Relaxed structures from a DFT study of SiF adsorbed on Si-terminated PtSi(011) (axes b < a < c)

They can include metastable forms and reference structures, such as a clean host or a free molecule. Learned potentials proposed many of the starting structures, and made any amorphous part.

A slab (FPt48Si49), relaxed in rev-vdW-DF2 with the first 48 atoms held:
98
Lattice="13.2958 0 0 -5.9615 11.8844 0 0 0 25" pbc="T T F"
Si 6.135 1.099 6
Si 12.101 1.52 6
Si 1.321 4.07 6
Si 7.286 4.491 6
Si -3.494 7.041 6
Si 2.472 7.462 6
Si 4.988 10.012 6
Si -2.342 10.433 6
Pt 3.877 0.831 6.859
Pt 8.06 2.352 6.859
Pt -0.938 3.802 6.859
Pt 3.245 5.323 6.859
Pt 7.544 6.773 6.859
Pt -1.569 8.294 6.859
Pt 2.729 9.744 6.859
Pt 6.912 11.265 6.859
Pt 10.164 0.376 7.21
Pt 1.167 1.826 7.21
Pt 5.35 3.347 7.21
Pt 9.648 4.797 7.21
Pt 0.535 6.318 7.21
Pt 4.834 7.768 7.21
Pt -4.279 9.289 7.21
Pt 0.019 10.739 7.21
Si 7.906 0.108 8.069
Si 10.422 2.658 8.069
Si 3.091 3.079 8.069
Si 5.607 5.629 8.069
Si -1.723 6.051 8.069
Si 0.793 8.601 8.069
Si 6.758 9.022 8.069
Si -4.021 11.572 8.069
Si 4.608 0.151 9.099
Si 7.124 2.701 9.099
Si -0.206 3.122 9.099
Si 2.31 5.672 9.099
Si 8.275 6.093 9.099
Si -2.505 8.643 9.099
Si 3.461 9.065 9.099
Si 5.977 11.615 9.099
Pt 0.567 0.984 9.958
Pt 4.866 2.433 9.958
Pt 9.049 3.955 9.958
Pt 0.051 5.405 9.958
Pt 4.234 6.926 9.958
Pt 8.533 8.376 9.958
Pt -0.58 9.897 9.958
Pt 3.719 11.347 9.958
Pt 6.968 0.475 10.283
Pt 11.168 1.973 10.264
Pt 2.134 3.448 10.285
Pt 6.354 4.945 10.259
Pt -2.67 6.411 10.276
Pt 1.55 7.908 10.253
Pt 5.808 9.386 10.264
Pt -3.265 10.886 10.259
Si 2.828 1.301 11.119
Si -1.952 4.267 11.121
Si 4.101 4.649 11.114
Si 6.522 7.244 11.124
Si -0.672 7.573 11.128
Si 1.719 10.206 11.123
Si 7.802 10.551 11.121
Si 8.937 1.645 11.212
Si 5.566 1.604 12.199
Si -0.398 1.22 12.298
Si 8.123 4.198 12.26
Si 0.775 4.604 12.292
Si 3.259 7.153 12.31
Si 9.237 7.585 12.298
Si -1.562 10.115 12.285
Si 4.409 10.561 12.281
Pt 10.554 0.99 13.043
Pt 5.838 3.983 12.953
Pt 0.948 6.916 13.034
Pt 5.238 8.368 13.04
Pt -3.877 9.9 13.024
Pt 0.414 11.311 13.014
Pt 1.569 2.405 13.114
Pt 10.066 5.384 13.071
Pt 3.602 0.424 13.177
Pt -1.178 3.402 13.198
Pt 7.295 6.394 13.201
Pt -1.764 7.822 13.213
Pt 2.464 9.347 13.208
Pt 6.708 10.813 13.204
Pt 3.087 4.845 13.26
Pt 7.823 1.874 13.495
Si 1.32 0.143 14.18
Si 3.868 2.681 14.177
Si 9.854 3.154 14.175
Si -0.934 5.692 14.204
Si 5.005 6.122 14.159
Si 7.518 8.675 14.185
Si 0.175 9.083 14.152
Si 2.766 11.596 14.25
Si 6.126 2.671 15.002
F 6.461 3.456 16.372

A slab (FPt48Si49), relaxed in rev-vdW-DF2 with the first 48 atoms held:
98
Lattice="13.2958 0 0 -5.9615 11.8844 0 0 0 25" pbc="T T F"
Si 6.135 1.099 6
Si 12.101 1.52 6
Si 1.321 4.07 6
Si 7.286 4.491 6
Si -3.494 7.041 6
Si 2.472 7.462 6
Si 4.988 10.012 6
Si -2.342 10.433 6
Pt 3.877 0.831 6.859
Pt 8.06 2.352 6.859
Pt -0.938 3.802 6.859
Pt 3.245 5.323 6.859
Pt 7.544 6.773 6.859
Pt -1.569 8.294 6.859
Pt 2.729 9.744 6.859
Pt 6.912 11.265 6.859
Pt 10.164 0.376 7.21
Pt 1.167 1.826 7.21
Pt 5.35 3.347 7.21
Pt 9.648 4.797 7.21
Pt 0.535 6.318 7.21
Pt 4.834 7.768 7.21
Pt -4.279 9.289 7.21
Pt 0.019 10.739 7.21
Si 7.906 0.108 8.069
Si 10.422 2.658 8.069
Si 3.091 3.079 8.069
Si 5.607 5.629 8.069
Si -1.723 6.051 8.069
Si 0.793 8.601 8.069
Si 6.758 9.022 8.069
Si -4.021 11.572 8.069
Si 4.608 0.151 9.099
Si 7.124 2.701 9.099
Si -0.206 3.122 9.099
Si 2.31 5.672 9.099
Si 8.275 6.093 9.099
Si -2.505 8.643 9.099
Si 3.461 9.065 9.099
Si 5.977 11.615 9.099
Pt 0.567 0.984 9.958
Pt 4.866 2.433 9.958
Pt 9.049 3.955 9.958
Pt 0.051 5.405 9.958
Pt 4.234 6.926 9.958
Pt 8.533 8.376 9.958
Pt -0.58 9.897 9.958
Pt 3.719 11.347 9.958
Pt 6.959 0.469 10.257
Pt 11.177 1.964 10.259
Pt 2.12 3.45 10.268
Pt 6.354 4.931 10.289
Pt -2.676 6.42 10.268
Pt 1.546 7.911 10.265
Pt 5.808 9.387 10.261
Pt -3.277 10.875 10.27
Si 2.879 1.302 11.049
Si 8.948 1.638 11.122
Si -1.979 4.273 11.108
Si 4.123 4.615 11.123
Si 6.513 7.245 11.127
Si -0.685 7.583 11.124
Si 1.708 10.211 11.115
Si 7.785 10.553 11.142
Si -0.435 1.237 12.302
Si 5.555 1.632 12.269
Si 8.03 4.195 12.301
Si 0.709 4.662 12.256
Si 3.261 7.19 12.3
Si 9.183 7.584 12.293
Si -1.576 10.114 12.264
Si 4.407 10.577 12.297
Pt 1.526 2.509 12.985
Pt 10.014 5.409 13.041
Pt 0.922 6.939 13.049
Pt 5.24 8.415 13.047
Pt 0.409 11.331 13.023
Pt 3.584 0.407 13.104
Pt 10.546 0.987 13.065
Pt 5.71 3.911 13.127
Pt -3.917 9.865 13.072
Pt 7.847 1.899 13.205
Pt -1.258 3.421 13.186
Pt 3.045 4.912 13.203
Pt 7.228 6.357 13.209
Pt -1.794 7.848 13.207
Pt 2.445 9.344 13.199
Pt 6.726 10.864 13.273
Si 3.8 2.671 14.139
Si 1.388 0.141 14.189
Si 9.774 3.155 14.171
Si -0.999 5.7 14.158
Si 4.961 6.141 14.186
Si 7.479 8.642 14.188
Si 0.156 9.092 14.156
Si 2.668 11.627 14.167
Si 1.906 2.084 15.432
F 1.024 2.96 16.462

A slab (FPt48Si49), relaxed in rev-vdW-DF2 with the first 48 atoms held:
98
Lattice="13.2958 0 0 -5.9615 11.8844 0 0 0 25" pbc="T T F"
Si 6.135 1.099 6
Si 12.101 1.52 6
Si 1.321 4.07 6
Si 7.286 4.491 6
Si -3.494 7.041 6
Si 2.472 7.462 6
Si 4.988 10.012 6
Si -2.342 10.433 6
Pt 3.877 0.831 6.859
Pt 8.06 2.352 6.859
Pt -0.938 3.802 6.859
Pt 3.245 5.323 6.859
Pt 7.544 6.773 6.859
Pt -1.569 8.294 6.859
Pt 2.729 9.744 6.859
Pt 6.912 11.265 6.859
Pt 10.164 0.376 7.21
Pt 1.167 1.826 7.21
Pt 5.35 3.347 7.21
Pt 9.648 4.797 7.21
Pt 0.535 6.318 7.21
Pt 4.834 7.768 7.21
Pt -4.279 9.289 7.21
Pt 0.019 10.739 7.21
Si 7.906 0.108 8.069
Si 10.422 2.658 8.069
Si 3.091 3.079 8.069
Si 5.607 5.629 8.069
Si -1.723 6.051 8.069
Si 0.793 8.601 8.069
Si 6.758 9.022 8.069
Si -4.021 11.572 8.069
Si 4.608 0.151 9.099
Si 7.124 2.701 9.099
Si -0.206 3.122 9.099
Si 2.31 5.672 9.099
Si 8.275 6.093 9.099
Si -2.505 8.643 9.099
Si 3.461 9.065 9.099
Si 5.977 11.615 9.099
Pt 0.567 0.984 9.958
Pt 4.866 2.433 9.958
Pt 9.049 3.955 9.958
Pt 0.051 5.405 9.958
Pt 4.234 6.926 9.958
Pt 8.533 8.376 9.958
Pt -0.58 9.897 9.958
Pt 3.719 11.347 9.958
Pt 11.172 1.966 10.247
Pt 1.543 7.916 10.25
Pt 6.956 0.477 10.261
Pt 2.15 3.429 10.327
Pt 6.349 4.944 10.259
Pt -2.675 6.428 10.297
Pt 5.816 9.385 10.274
Pt -3.264 10.874 10.254
Si 2.878 1.286 11.12
Si 8.946 1.64 11.12
Si -1.997 4.27 11.115
Si 6.534 7.235 11.125
Si -0.686 7.602 11.135
Si 1.708 10.215 11.12
Si 7.815 10.539 11.133
Si 4.123 4.611 11.222
Si 0.755 4.612 12.12
Si -0.385 1.194 12.287
Si 5.551 1.657 12.282
Si 8.101 4.201 12.305
Si 3.297 7.134 12.302
Si 9.278 7.562 12.31
Si -1.552 10.141 12.315
Si 4.428 10.534 12.296
Pt 10.569 0.959 13.006
Pt 5.744 3.973 13.039
Pt 0.983 6.91 12.971
Pt -3.852 9.879 13.038
Pt 0.427 11.353 13.035
Pt 10.096 5.368 13.136
Pt 5.266 8.347 13.059
Pt 3.578 0.468 13.215
Pt 7.864 1.906 13.207
Pt 1.509 2.484 13.219
Pt -1.206 3.366 13.157
Pt 7.316 6.37 13.205
Pt 2.475 9.33 13.185
Pt 6.732 10.791 13.224
Pt -1.7 7.834 13.276
Pt 3.014 4.877 13.491
Si 0.218 9.101 14.146
Si 1.319 0.153 14.181
Si 9.824 3.105 14.157
Si -0.861 5.659 14.175
Si 5.03 6.126 14.187
Si 7.549 8.656 14.211
Si 2.705 11.628 14.173
Si 4.02 2.672 14.332
Si 1.041 4.312 14.88
F 1.176 3.884 16.429

A slab (FPt48Si49), relaxed in rev-vdW-DF2 with the first 48 atoms held:
98
Lattice="13.2958 0 0 -5.9615 11.8844 0 0 0 25" pbc="T T F"
Si 6.135 1.099 6
Si 12.101 1.52 6
Si 1.321 4.07 6
Si 7.286 4.491 6
Si -3.494 7.041 6
Si 2.472 7.462 6
Si 4.988 10.012 6
Si -2.342 10.433 6
Pt 3.877 0.831 6.859
Pt 8.06 2.352 6.859
Pt -0.938 3.802 6.859
Pt 3.245 5.323 6.859
Pt 7.544 6.773 6.859
Pt -1.569 8.294 6.859
Pt 2.729 9.744 6.859
Pt 6.912 11.265 6.859
Pt 10.164 0.376 7.21
Pt 1.167 1.826 7.21
Pt 5.35 3.347 7.21
Pt 9.648 4.797 7.21
Pt 0.535 6.318 7.21
Pt 4.834 7.768 7.21
Pt -4.279 9.289 7.21
Pt 0.019 10.739 7.21
Si 7.906 0.108 8.069
Si 10.422 2.658 8.069
Si 3.091 3.079 8.069
Si 5.607 5.629 8.069
Si -1.723 6.051 8.069
Si 0.793 8.601 8.069
Si 6.758 9.022 8.069
Si -4.021 11.572 8.069
Si 4.608 0.151 9.099
Si 7.124 2.701 9.099
Si -0.206 3.122 9.099
Si 2.31 5.672 9.099
Si 8.275 6.093 9.099
Si -2.505 8.643 9.099
Si 3.461 9.065 9.099
Si 5.977 11.615 9.099
Pt 0.567 0.984 9.958
Pt 4.866 2.433 9.958
Pt 9.049 3.955 9.958
Pt 0.051 5.405 9.958
Pt 4.234 6.926 9.958
Pt 8.533 8.376 9.958
Pt -0.58 9.897 9.958
Pt 3.719 11.347 9.958
Pt 6.951 0.473 10.267
Pt 11.173 1.971 10.257
Pt 2.129 3.437 10.289
Pt 6.358 4.939 10.258
Pt -2.681 6.411 10.26
Pt 1.548 7.913 10.266
Pt 5.81 9.381 10.276
Pt -3.246 10.885 10.252
Si 2.85 1.304 11.124
Si 8.938 1.647 11.113
Si -1.969 4.269 11.123
Si 4.128 4.607 11.13
Si 6.516 7.227 11.15
Si -0.682 7.574 11.115
Si 1.691 10.214 11.121
Si 7.796 10.582 11.062
Si -0.448 1.203 12.288
Si 5.538 1.668 12.285
Si 8.051 4.218 12.299
Si 0.728 4.583 12.299
Si 3.23 7.134 12.296
Si 9.216 7.567 12.286
Si -1.571 10.137 12.271
Si 4.337 10.534 12.259
Pt -3.91 9.901 12.948
Pt 10.507 0.981 13.013
Pt 5.742 3.977 13.046
Pt 0.91 6.907 13.037
Pt 0.392 11.346 13.046
Pt 1.511 2.367 13.14
Pt 10.036 5.395 13.061
Pt 5.195 8.321 13.066
Pt 6.6 10.786 13.114
Pt 3.613 0.453 13.202
Pt 7.827 1.909 13.196
Pt -1.234 3.387 13.201
Pt 3.011 4.828 13.213
Pt -1.782 7.839 13.192
Pt 2.42 9.324 13.198
Pt 7.272 6.401 13.286
Si 1.354 0.093 14.14
Si 2.656 11.627 14.149
Si 3.852 2.72 14.202
Si 9.779 3.128 14.16
Si -0.985 5.683 14.164
Si 4.946 6.097 14.168
Si 7.529 8.715 14.155
Si 0.145 9.08 14.163
Si 7.419 10.592 15.559
F 6.36 10.992 16.712

A slab (FPt48Si49), relaxed in rev-vdW-DF2 with the first 48 atoms held:
98
Lattice="13.2958 0 0 -5.9615 11.8844 0 0 0 25" pbc="T T F"
Si 6.135 1.099 6
Si 12.101 1.52 6
Si 1.321 4.07 6
Si 7.286 4.491 6
Si -3.494 7.041 6
Si 2.472 7.462 6
Si 4.988 10.012 6
Si -2.342 10.433 6
Pt 3.877 0.831 6.859
Pt 8.06 2.352 6.859
Pt -0.938 3.802 6.859
Pt 3.245 5.323 6.859
Pt 7.544 6.773 6.859
Pt -1.569 8.294 6.859
Pt 2.729 9.744 6.859
Pt 6.912 11.265 6.859
Pt 10.164 0.376 7.21
Pt 1.167 1.826 7.21
Pt 5.35 3.347 7.21
Pt 9.648 4.797 7.21
Pt 0.535 6.318 7.21
Pt 4.834 7.768 7.21
Pt -4.279 9.289 7.21
Pt 0.019 10.739 7.21
Si 7.906 0.108 8.069
Si 10.422 2.658 8.069
Si 3.091 3.079 8.069
Si 5.607 5.629 8.069
Si -1.723 6.051 8.069
Si 0.793 8.601 8.069
Si 6.758 9.022 8.069
Si -4.021 11.572 8.069
Si 4.608 0.151 9.099
Si 7.124 2.701 9.099
Si -0.206 3.122 9.099
Si 2.31 5.672 9.099
Si 8.275 6.093 9.099
Si -2.505 8.643 9.099
Si 3.461 9.065 9.099
Si 5.977 11.615 9.099
Pt 0.567 0.984 9.958
Pt 4.866 2.433 9.958
Pt 9.049 3.955 9.958
Pt 0.051 5.405 9.958
Pt 4.234 6.926 9.958
Pt 8.533 8.376 9.958
Pt -0.58 9.897 9.958
Pt 3.719 11.347 9.958
Pt 6.951 0.469 10.247
Pt 11.187 1.977 10.297
Pt 2.128 3.444 10.254
Pt 6.342 4.944 10.326
Pt -2.672 6.414 10.25
Pt 1.548 7.917 10.261
Pt 5.813 9.378 10.259
Pt -3.274 10.892 10.275
Si 2.823 1.312 11.134
Si 8.953 1.616 11.114
Si -1.953 4.281 11.135
Si 4.1 4.635 11.12
Si -0.69 7.593 11.12
Si 1.696 10.217 11.12
Si 7.778 10.571 11.125
Si 6.513 7.238 11.221
Si 8.025 4.227 12.119
Si -0.494 1.285 12.31
Si 5.481 1.676 12.287
Si 0.705 4.644 12.315
Si 3.233 7.189 12.282
Si 9.139 7.632 12.301
Si -1.624 10.166 12.296
Si 4.364 10.609 12.305
Pt 1.502 2.472 13.038
Pt 9.975 5.463 12.973
Pt 0.901 6.957 13.035
Pt 5.217 8.401 13.038
Pt 0.36 11.362 13.005
Pt 10.473 1.03 13.136
Pt -3.955 9.935 13.059
Pt 3.534 0.456 13.224
Pt 7.792 1.915 13.156
Pt 5.786 3.949 13.219
Pt 3.055 4.892 13.215
Pt -1.826 7.881 13.185
Pt 2.418 9.367 13.207
Pt 6.654 10.881 13.205
Pt -1.292 3.478 13.276
Pt 7.248 6.367 13.49
Si -1.019 5.761 14.145
Si 1.259 0.23 14.212
Si 3.787 2.733 14.181
Si 9.684 3.252 14.175
Si 7.461 8.729 14.188
Si 0.126 9.117 14.174
Si 2.612 11.657 14.157
Si 4.827 6.277 14.333
Si 7.629 4.352 14.88
F 7.188 4.286 16.429
